Relaxed crystal structures

Rb2Sc4O7 (P-31m), relaxed in r2SCAN:
{"group": "P-31m", "cell": {"a": 5.51, "c": 7.219}, "sites": [["Rb", "2c", "1/3", "2/3", 0], ["Sc", "2d", "1/3", "2/3", 0.5], ["Sc", "2e", 0, 0, 0.2717], ["O", "1a", 0, 0, 0], ["O", "6k", 0.352, 0, 0.3389]]}
